Relaxed structures: amorphous In47Zn30Ga23 oxide

A learned potential made each cell by melting and quenching, and DFT then relaxed it at 0 K.

A cell of the glass, with its volume free (Ga10In20O58Zn13), relaxed in r2SCAN+rVV10:
101
Lattice="10.7975 0 0 0 10.7975 0 0 0 10.7975" pbc="T T T"
O 1.935 3.327 0.335
In 6.83 5.512 0.32
O 3.284 0.598 0.526
O 0.685 0.832 0.662
In 2.396 6.812 0.74
O 5.458 3.808 0.828
O 8.525 2.092 0.869
Zn 2.151 9.887 0.906
O 6.106 0.697 0.998
In 10.052 5.606 1.356
O 3.553 8.375 1.701
In 8.048 9.138 1.736
O 8.124 4.693 1.988
O 6.105 6.34 2.109
Zn 1.804 3.604 2.227
O 0.923 6.663 2.228
O 3.197 5.078 2.328
O 10.677 3.909 2.38
O 9.074 7.349 2.384
Ga 5.196 7.863 2.438
Ga 8.305 2.91 2.488
In 0.185 0.744 2.694
O 6.279 9.303 2.702
O 1.466 9.853 2.782
In 5.1 4.264 2.911
O 9.545 9.996 2.854
In 5.835 0.533 3.08
O 6.594 2.549 3.265
In 10.779 8.258 3.358
O 1.504 2.124 3.608
In 7.833 6.133 3.62
Ga 3.046 9.043 3.561
O 9.387 1.914 3.668
Zn 2.3 6.194 3.727
O 4.016 10.611 3.888
O 4.296 7.528 4.03
O 4.156 3.078 4.53
In 10.739 3.495 4.474
O 1.852 7.972 4.499
O 6.183 5.085 4.622
O 9.342 5.1 4.791
In 2.946 1.249 4.94
O 7.338 7.783 4.865
O 1.484 4.928 4.978
O 6.705 0.311 5.093
Zn 6.036 3.04 5.344
In 8.667 1.1 5.468
O 10.368 7.666 5.537
In 5.502 6.978 5.656
Zn 1.044 8.928 6.026
O 1.509 10.786 5.98
O 7.772 2.893 6.212
In 3.086 4.265 6.222
Zn 8.027 4.874 6.219
Zn 0.122 5.834 6.221
O 10.442 2.229 6.276
Ga 5.809 10.17 6.392
In 8.58 8.247 6.47
O 9.389 10.275 6.559
O 2.538 2.336 6.723
O 4.344 0.458 6.82
O 4.851 8.635 6.842
O 4.143 5.939 6.965
O 5.07 3.42 7.113
O 7.065 6.35 7.15
Ga 1.032 1.377 7.279
O 9.562 4.945 7.552
Zn 9.277 3.031 7.75
O 1.542 5.079 7.662
O 1.954 8.347 7.717
O 7.112 9.478 7.687
Zn 3.286 9.838 7.825
Ga 4.315 1.956 7.948
In 5.774 5.042 8.203
Zn 2.707 6.613 8.164
Zn 8.445 10.754 8.235
O 9.733 7.733 8.355
O 1.704 0.274 8.757
O 8.407 1.728 8.902
O 0.411 2.554 8.941
In 5.831 8.302 8.93
In 0.579 9.192 9.044
Ga 9.616 5.947 9.057
O 5.515 1.227 9.216
O 3.234 2.792 9.203
Ga 1.416 4.214 9.378
O 7.192 4.168 9.497
O 4.263 9.452 9.556
O 5.512 6.458 9.73
O 9.643 10.14 9.74
O 2.875 5.615 9.931
Zn 8.67 8.398 9.873
O 0.11 5.295 10.208
In 9.925 1.44 10.308
Ga 2.101 1.599 10.28
In 6.805 2.324 10.444
Ga 4.878 0.07 10.568
O 8.645 6.494 10.562
Zn 3.796 3.995 10.744
O 7.062 8.915 10.689
O 1.31 8.431 10.774

A cell of the glass, with its volume free (Ga10In20O58Zn13), relaxed in r2SCAN+rVV10:
101
Lattice="10.8533 0 0 0 10.8533 0 0 0 10.8533" pbc="T T T"
O 1.555 3.325 0.205
O 4.274 3.745 0.304
O 9.462 3.875 0.354
O 1.843 0.685 0.511
O 0.08 6.916 0.575
In 9.221 5.862 0.708
O 7.285 10.52 0.757
O 5.771 6.231 0.915
O 2.87 6.267 0.9
O 4.298 9.115 1.018
In 2.193 9.592 0.976
In 3.284 2.1 1.091
O 6.676 2.674 1.217
Zn 10.794 0.88 1.292
Ga 4.302 7.288 1.436
Zn 5.445 4.273 1.674
In 8.952 9.436 1.745
Zn 0.606 3.432 1.838
In 8.474 3.199 2.144
O 0.187 9.985 2.058
In 1.388 6.638 2.327
In 6.396 0.817 2.383
O 8.335 5.299 2.469
O 4.307 1.129 2.595
O 10.164 2.126 2.583
Zn 6.678 6.539 2.669
O 2.439 8.504 2.752
O 8.043 7.919 2.864
O 2.296 2.811 3.051
O 0.306 4.959 3.054
O 4.891 7.379 3.212
O 8.265 10.733 3.282
O 5.767 4.74 3.465
O 0.084 7.652 3.577
Zn 4.119 9.253 3.558
O 7.468 2.395 3.854
O 5.74 10.233 3.903
In 9.389 6.498 3.976
In 0.911 9.525 4.029
Ga 3.213 1.535 4.141
Zn 7.379 9.126 4.409
Zn 4.501 5.964 4.531
Ga 8.858 1.095 4.597
In 1.438 4.029 4.629
O 2.732 10.56 4.589
O 2.63 5.798 4.804
Ga 6.701 3.856 4.859
O 10.344 10.674 5.135
O 8.219 5.309 5.208
O 4.713 1.999 5.259
Ga 5.668 0.402 5.447
O 9.942 2.445 5.4
O 8.689 7.892 5.585
O 6.044 8.123 5.598
O 2.046 2.298 5.7
O 7.483 0.42 5.906
O 5.68 5.286 5.965
Ga 7.098 6.663 6.034
O 1.086 8.624 6.087
O 0.47 5.03 6.312
O 7.397 3.294 6.535
In 0.306 1.195 6.602
In 9.379 4.045 6.594
In 1.914 6.743 6.563
In 9.949 9.085 6.697
Zn 2.705 9.784 6.655
O 4.617 10.58 6.838
In 3.597 1.792 7.227
O 3.477 8.049 7.275
Zn 7.155 1.543 7.453
In 5.575 8.745 7.537
Zn 5.924 4.256 7.566
O 1.946 0.451 7.779
O 9.837 10.767 7.842
O 7.127 6.945 7.864
O 5.41 2.371 8.004
Zn 1.277 4.243 7.983
O 10.732 2.78 8.167
O 10.236 7.621 8.344
O 2.661 3.054 8.641
O 9.178 4.786 8.552
O 2.173 5.88 8.649
Ga 8.752 6.568 8.627
O 6.788 10.057 8.753
O 7.843 2.005 9.244
Zn 3.112 7.547 9.186
O 6.14 4.709 9.374
In 1.311 1.646 9.539
O 5.065 7.868 9.525
Ga 9.403 3.022 9.569
In 8.639 10.823 9.58
Ga 6.223 6.432 9.933
Ga 0.065 8.15 10.012
O 1.795 8.741 9.982
In 5.843 2.654 10.055
Zn 2.756 4.73 10.316
O 8.017 6.917 10.312
O 10.176 1.346 10.356
O 4.646 0.983 10.546
In 5.572 9.986 10.464
O 9.625 9.31 10.625

A cell of the glass, with its volume free (Ga10In20O58Zn13), relaxed in r2SCAN+rVV10:
101
Lattice="10.9589 0 0 0 10.9589 0 0 0 10.9589" pbc="T T T"
O 8.611 8.622 0.01
Zn 10.622 1.863 0.13
Zn 6.892 7.866 0.083
O 2.636 9.904 0.126
O 1.574 1.752 0.389
Zn 5.306 2.4 0.414
In 7.883 4.676 0.388
O 10.332 10.935 0.443
In 2.236 3.918 0.511
Ga 4.51 6.228 0.684
O 2.609 6.847 0.823
O 6.425 6.199 0.854
In 4.549 9.911 1.007
O 9.523 5.809 1.322
In 8.616 10.113 1.491
In 1.312 10.8 1.476
O 3.975 4.656 1.577
O 6.59 9.514 1.594
O 4.564 7.863 2.022
O 0.864 3.921 2.179
O 5.631 2.175 2.272
O 7.783 3.85 2.304
O 8.6 0.902 2.597
Ga 10.675 5.321 2.606
O 3.567 10.842 2.735
O 1.361 9.119 2.771
In 2.668 7.407 2.904
Ga 6.137 8.226 2.881
Ga 7.396 2.217 2.965
O 0.754 0.772 3.287
O 9.375 9.29 3.291
In 4.571 4.342 3.49
O 0.706 6.683 3.499
O 7.354 7.077 3.54
Zn 7.853 5.256 3.606
In 4.853 1.062 3.88
Ga 10.937 8.402 3.864
In 0.732 2.729 3.967
O 9.686 4.918 4.127
In 9.759 0.257 4.323
O 3.559 6.004 4.316
O 6.201 9.411 4.348
O 3.618 2.744 4.353
In 2.208 10.522 4.518
O 6.725 1.743 4.679
O 6.21 4.684 4.778
O 9.857 2.202 4.914
O 3.095 8.545 4.892
In 8.055 8.44 4.969
O 0.379 9.772 5.231
O 1.242 4.125 5.342
O 9.967 7.647 5.435
O 4.052 0.053 5.605
In 10.898 5.713 5.634
O 1.7 1.388 5.898
Ga 2.943 6.888 5.858
In 4.994 9.122 5.963
O 8.796 10.187 5.997
In 6.664 3.152 6.237
Zn 5.827 6.047 6.165
In 2.849 3.226 6.269
O 7.105 7.491 6.561
Zn 9.808 2.812 6.688
O 1.387 6.682 6.749
Ga 10.359 9.121 6.736
O 4.486 7.319 6.873
O 4.863 2.488 7.219
O 9.705 4.849 7.203
Zn 7.768 0.18 7.283
Ga 4.344 0.729 7.333
O 8.053 2.138 7.417
O 3.414 4.779 7.474
O 5.781 10.498 7.545
Ga 1.089 0.953 7.602
O 6.594 4.859 7.568
In 8.327 6.414 7.843
O 0.032 10.456 7.963
O 0.152 2.47 8.135
O 9.511 8.205 8.117
O 2.806 0.661 8.332
Zn 2.183 5.953 8.512
In 4.966 4.142 8.863
Zn 4.492 7.631 8.857
O 2.588 7.82 8.903
In 10.439 4.278 9.135
O 8.057 0.101 9.31
Zn 7.931 2.103 9.417
Zn 6.223 10.418 9.534
In 9.879 9.711 9.614
O 8.886 5.759 9.726
O 4.517 5.93 9.817
O 1.223 4.96 9.93
O 5.446 8.743 10.106
Zn 3.088 1.106 10.18
O 6.592 3.321 10.191
O 3.753 3.028 10.262
O 9.337 3.057 10.477
Ga 2.026 8.169 10.576
O 0.241 8.374 10.642
O 5.006 0.552 10.652
Zn 9.926 7.046 10.932

A cell of the glass, with its volume free (Ga10In20O57Zn12), relaxed in r2SCAN+rVV10:
99
Lattice="10.7719 0 0 0 10.7719 0 0 0 10.7719" pbc="T T T"
In 0.781 6.763 0.051
O 2.826 7.061 0.23
Zn 6.786 8.6 0.202
In 6.111 1.074 0.297
Ga 9.781 10.134 0.316
O 0.339 0.83 0.508
O 4.465 4.673 0.947
O 0.255 8.805 0.913
In 9.509 2.314 1.041
O 5.135 8.086 0.991
O 3.898 1.87 1.057
O 2.946 10.101 1.172
O 8.351 9.216 1.334
Ga 2.108 1.169 1.354
Ga 6.269 4.249 1.354
O 1.712 3.135 1.61
O 6.579 2.494 1.807
In 4.013 6.594 2.032
Ga 3.487 3.515 2.104
O 0.454 6.208 2.103
In 9.591 7.557 2.095
O 6.239 10.749 2.179
O 9.379 3.819 2.478
O 9.156 0.954 2.626
In 4.493 9.47 2.63
In 1.309 9.451 2.678
Ga 7.993 10.352 2.815
In 0.721 4.414 2.981
O 6.346 5.11 2.968
O 1.794 0.656 3.136
O 2.747 8.027 3.078
Ga 5.79 1.557 3.325
O 3.13 5.096 3.29
O 4.336 2.767 3.627
Zn 8.171 5.014 3.628
O 10.331 8.942 3.612
O 5.193 7.772 3.666
O 8.667 6.879 3.865
O 4.623 0.156 4.171
In 9.155 2.356 4.22
Zn 3.036 1.322 4.436
O 0.478 3.038 4.435
O 7.671 9.746 4.522
O 7.069 1.828 4.636
In 4.931 4.714 4.606
In 6.926 7.77 4.723
Zn 2.727 7.183 4.85
Zn 10.22 7.721 5.079
O 8.811 4.168 5.253
O 9.868 0.882 5.58
O 6.425 5.952 5.602
O 2.777 9.023 5.721
Zn 4.524 9.759 5.721
O 0.977 6.867 5.876
Ga 8.792 10.25 5.958
O 3.735 5.896 6.073
In 0.69 2.087 6.227
O 2.674 1.624 6.289
O 5.056 3.457 6.298
O 5.796 8.4 6.537
In 6.275 1.833 6.577
O 9.19 8.554 6.564
In 7.826 4.98 6.828
Zn 3.344 3.915 7.046
Ga 5.136 6.676 7.128
O 4.986 0.274 7.189
O 7.736 0.302 7.339
O 1.379 3.843 7.304
In 0.548 5.708 7.536
In 2.164 8.392 7.511
O 7.517 3.114 7.862
Zn 3.298 0.86 7.961
O 9.302 5.811 8.074
O 10.758 1.721 8.179
O 6.319 5.671 8.182
In 6.315 9.685 8.154
O 3.886 7.467 8.466
In 8.78 1.606 8.719
O 0.695 7.539 8.693
In 9.352 8.015 8.656
O 2.49 10.014 8.836
O 4.103 4.285 8.877
Ga 6.055 4.006 9.007
Ga 0.877 3.24 9.178
O 7.413 8.318 9.21
O 9.939 10.004 9.25
Zn 0.89 0.272 9.324
O 2.236 1.948 9.41
O 5.584 2.202 9.409
O 1.341 5.057 9.587
Zn 3.334 5.827 9.609
O 9.892 3.369 10.013
Zn 8.884 5.105 10
O 5.492 10.099 10.048
Zn 3.811 2.794 10.11
In 3.686 8.94 10.322
O 7.134 4.452 10.529
O 8.3 0.937 10.648
O 9.418 6.803 10.741

A cell of the glass, with its volume free (Ga9In21O58Zn13), relaxed in r2SCAN+rVV10:
101
Lattice="10.7833 0 0 0 10.7833 0 0 0 10.7833" pbc="T T T"
O 0.782 6.762 0.034
Zn 3.769 6.083 0.195
In 2.249 3.545 0.357
Zn 9.822 7.73 0.401
O 2.303 9.631 0.542
O 7.809 0.886 0.718
O 5.416 10.154 0.714
Zn 7.442 2.857 0.803
In 6.884 6.284 0.8
Zn 4.09 8.727 0.768
O 8.925 6.052 0.932
O 0.451 4.062 1.382
O 7.394 8.302 1.391
O 4.994 6.972 1.492
O 0.358 0.298 1.609
O 3.913 2.517 1.578
O 2.936 5.126 1.726
O 6.492 4.383 1.806
In 1.067 6.223 2.081
In 9.222 0.818 2.236
O 8.764 2.954 2.31
Zn 4.63 4.256 2.342
O 2.458 7.808 2.371
O 10.471 7.942 2.36
In 1.239 9.474 2.639
Zn 6.242 9.983 2.636
In 8.543 7.921 3.154
O 5.657 0.888 3.321
In 10.744 3.3 3.289
Ga 7.706 4.108 3.34
O 8.249 10.047 3.268
In 3.708 1.633 3.439
In 4.015 7.044 3.415
O 8.175 5.929 3.745
O 0.795 5.242 3.922
O 5.144 8.734 3.906
O 2.719 10.623 3.856
O 10.347 1.373 4.059
O 1.938 2.752 4.164
O 4.127 5.095 4.23
O 6.441 3.553 4.559
O 0.297 9.629 4.634
Ga 2.333 4.538 4.688
O 9.199 3.782 4.782
Ga 3.748 9.582 5.132
O 2.899 7.818 5.2
In 1.227 0.863 5.326
In 6.108 1.468 5.269
Ga 9.221 5.571 5.296
O 8.034 8.291 5.346
In 9.127 10.175 5.253
O 4.168 2.023 5.469
Zn 6.155 8.352 5.604
O 8.012 1.034 5.656
In 5.916 4.991 5.925
O 10.392 6.654 6.135
In 0.945 8.324 6.14
O 5.34 10.12 6.118
Ga 9.106 2.494 6.215
O 2.399 10.087 6.444
O 2.378 4.805 6.51
O 7.799 5.728 6.589
O 5.193 6.889 6.673
O 10.369 1.135 6.843
Zn 3.262 6.571 6.766
Zn 3.469 3.137 6.906
O 9.884 9.165 7.09
O 10.187 3.845 7.19
O 2.166 1.804 7.335
O 7.64 2.926 7.401
O 5.05 3.997 7.491
In 8.612 7.553 7.525
Zn 0.539 5.529 7.686
O 1.709 7.227 7.807
Zn 5.987 10.193 7.948
Ga 2.767 0.176 8.05
Zn 8.448 4.608 8.145
In 0.532 2.549 8.373
O 6.907 8.516 8.602
In 9.867 10.556 8.583
O 7.662 0.278 8.728
Zn 5.466 7.211 8.664
O 4.411 0.139 8.832
O 9.545 6.135 8.791
Ga 7.602 2.079 9.043
O 1.321 10.108 8.953
Ga 5.366 4.145 9.277
O 1.002 4.254 9.433
O 6.345 5.692 9.607
In 1.83 8.161 9.686
O 10.525 1.297 9.83
O 3.891 7.655 9.791
O 8.502 3.475 9.949
O 5.978 2.504 9.983
O 3.752 4.442 10.002
O 9.401 9.208 10.123
O 2.465 1.612 10.285
In 10.082 4.853 10.512
In 7.428 9.784 10.594
Ga 1.175 0.314 10.712
In 4.495 1.118 10.754

A cell of the glass, with its volume free (Ga10In20O58Zn13), relaxed in r2SCAN+rVV10:
101
Lattice="10.8777 0 0 0 10.8777 0 0 0 10.8777" pbc="T T T"
In 1.306 7.182 0
O 8.645 3.809 0.139
O 3.343 8.12 0.133
O 6.228 7.101 0.318
In 4.439 6.044 0.555
Ga 1.602 1.296 0.787
O 0.41 2.921 0.834
In 4.596 1.916 0.984
O 6.001 9.927 0.961
In 10.175 10.283 0.956
O 0.429 8.596 1.297
O 3.191 0.414 1.373
In 1.92 4.243 1.643
Zn 9.338 2.808 1.659
O 8.555 6.676 1.694
In 4.052 9.346 1.747
O 3.985 3.875 1.758
In 7.105 8.371 1.759
O 0.58 0.585 2.237
O 8.863 9.41 2.345
O 0.989 6.045 2.394
O 4.381 7.092 2.367
Zn 10.181 7.535 2.429
O 5.828 1.882 2.692
O 9.099 1.55 3.152
Zn 2.519 6.857 3.246
O 9.071 4.211 3.323
Ga 7.991 5.811 3.271
Zn 1.199 9.973 3.332
Zn 5.051 3.525 3.373
O 2.575 8.749 3.401
O 1.298 3.462 3.523
O 6.337 4.947 3.528
O 6.902 7.396 3.592
O 5.165 9.779 3.596
Zn 10.861 5.11 3.893
Ga 5.206 6.412 3.917
Zn 8.938 10.525 3.931
O 9.558 6.678 4.133
In 5.966 0.676 4.344
In 0.501 1.595 4.317
O 3.509 5.559 4.321
Ga 8.444 2.8 4.369
O 10.699 10.425 4.739
O 2.289 0.301 4.822
O 4.049 2.977 5.032
Ga 2.495 4.124 4.971
Zn 6.756 8.552 5.093
In 3.709 9.455 5.099
O 6.947 2.357 5.326
O 7.541 10.322 5.27
O 4.969 7.669 5.398
O 1.063 5.263 5.598
O 9.697 2.403 5.717
O 1.618 2.676 5.961
Ga 9.534 6.988 5.959
O 4.683 0.341 6.054
Ga 3.04 1.436 6.224
O 6.105 5.422 6.367
In 5.505 3.46 6.499
O 7.968 7.81 6.535
O 0.107 7.928 6.456
In 0.863 9.887 6.596
O 9.475 5.294 6.717
O 2.727 8.646 6.758
In 0.033 3.729 6.864
Ga 4.812 6.598 6.916
Zn 8.327 1.981 7.211
In 1.588 6.636 7.217
Zn 7.733 5.295 7.411
O 3.395 5.522 7.374
In 8.199 9.674 7.404
O 2.009 0.483 7.552
O 4.086 2.448 7.745
O 10.047 10.536 7.736
Zn 5.289 0.723 7.875
O 7.164 3.393 7.873
O 7.221 0.55 8.049
O 5.166 7.671 8.371
O 10.001 2.502 8.539
O 1.17 4.461 8.468
O 1.58 7.821 8.937
In 3.434 8.784 8.935
In 3.189 4.081 9.064
Ga 10.272 0.773 9.177
Zn 2.783 0.864 9.22
O 7.617 5.866 9.25
O 4.394 10.588 9.263
Ga 6.65 7.444 9.448
O 7.639 8.991 9.358
In 6.851 3.708 9.897
O 5.02 4.672 9.922
In 10.637 3.98 9.975
In 6.915 10.835 10.209
O 0.823 0.278 10.275
O 6.081 1.856 10.446
O 2.81 2.356 10.461
O 10.54 5.958 10.485
O 8.988 0.491 10.55
O 2.491 5.381 10.825
Zn 8.684 5.912 10.873
